Relaxed point defects in ZrPbO4 (P2/c)

Each is one defect in a periodic cell, named by the atoms that it adds and removes. Nearby atoms may have rearranged, and its site needn't be the most stable one. Unless it was free, the lattice is the bulk crystal's, which may come from another functional.

One O vacancy (O63Pb16Zr16), relaxed in r2SCANh:
95
Lattice="9.9604 -5.8597 -0.0016 -9.9604 -5.8597 0.0016 0.0297 5.8597 -10.6761" pbc="T T T"
O -1.435 -3.449 -10.316
O -1.161 -0.589 -10.27
O 3.874 -0.565 -10.312
O 3.632 2.332 -10.308
O -1.356 2.373 -10.268
O 3.508 -3.525 -10.209
O -6.119 -0.617 -10.233
O 8.862 -0.551 -10.203
Zr -7.463 -1.906 -9.351
Zr -2.463 -1.897 -9.357
Zr 2.606 -1.75 -9.443
Zr 7.559 -1.814 -9.339
Pb 0.017 1.037 -9.348
Pb -4.967 1.058 -9.333
Pb 5.03 1.096 -9.342
Pb 0.215 -4.558 -9.217
O 1.119 -0.775 -8.47
O 6.096 -0.651 -8.46
O -3.572 -3.496 -8.373
O -8.751 -0.76 -8.379
O -3.808 -0.621 -8.426
O 1.434 2.269 -8.398
O -3.602 2.365 -8.401
O 3.446 -2.409 -7.664
O 3.81 -5.224 -7.582
O -6.326 -2.391 -7.631
O -1.33 -2.386 -7.635
O 8.579 -2.375 -7.629
O -1.137 0.614 -7.587
O 3.782 0.565 -7.633
O -1.236 -5.341 -7.506
Pb 0.007 -6.921 -6.678
Zr -2.454 -4.007 -6.684
Pb -4.96 -1.082 -6.677
Pb 0.011 -1.055 -6.657
Pb 4.957 -1.062 -6.697
Zr -2.489 1.892 -6.718
Zr 2.511 1.898 -6.666
Zr 2.658 -3.992 -6.466
O -3.841 -5.231 -5.786
O 1.158 -5.185 -5.805
O 6.354 -2.338 -5.753
O -3.828 0.64 -5.792
O 1.165 0.626 -5.774
O -8.546 -2.35 -5.712
O 1.429 -2.377 -5.748
O -3.57 -2.343 -5.707
O -1.368 -3.542 -4.951
O 8.549 -3.531 -4.975
O -1.109 -6.531 -4.866
O 3.807 -6.445 -4.937
O -6.344 -3.517 -4.946
O 3.676 -3.507 -4.888
O -1.147 -0.64 -4.918
O 3.813 -0.649 -4.936
Zr -2.5 -7.769 -4.017
Zr 2.515 -7.76 -4
Pb -4.95 -4.811 -4.008
Pb 0.016 -4.831 -4.004
Pb 5.073 -4.846 -3.98
Zr -2.442 -1.941 -4.009
Zr 2.462 -1.851 -3.968
Pb -0.011 1.065 -4.008
O -3.825 -6.493 -3.11
O 1.188 -6.489 -3.09
O -8.564 -3.51 -3.056
O 1.427 -3.541 -3.086
O 6.38 -3.499 -3.05
O -3.777 -0.656 -3.126
O 1.111 -0.645 -3.13
O -3.562 -3.525 -3.037
O -1.388 -8.18 -2.298
O 3.612 -8.183 -2.272
O -6.141 -5.229 -2.266
O 8.792 -5.206 -2.261
O -1.369 -2.328 -2.259
O 3.567 -2.32 -2.28
O -1.124 -5.199 -2.218
O 3.872 -5.221 -2.248
Pb 5.044 -6.908 -1.369
Pb -4.994 -6.892 -1.332
Pb -0.005 -6.909 -1.339
Zr -7.486 -3.983 -1.338
Zr 2.501 -3.97 -1.345
Zr -2.472 -3.949 -1.307
Zr 7.499 -3.944 -1.302
Pb -0.013 -1.01 -1.281
O -8.754 -5.272 -0.534
O -3.633 -8.173 -0.383
O 1.373 -8.206 -0.353
O 1.197 -5.27 -0.403
O -3.858 -5.185 -0.441
O 6.149 -5.227 -0.432
O 1.389 -2.377 -0.395
O -3.571 -2.318 -0.369
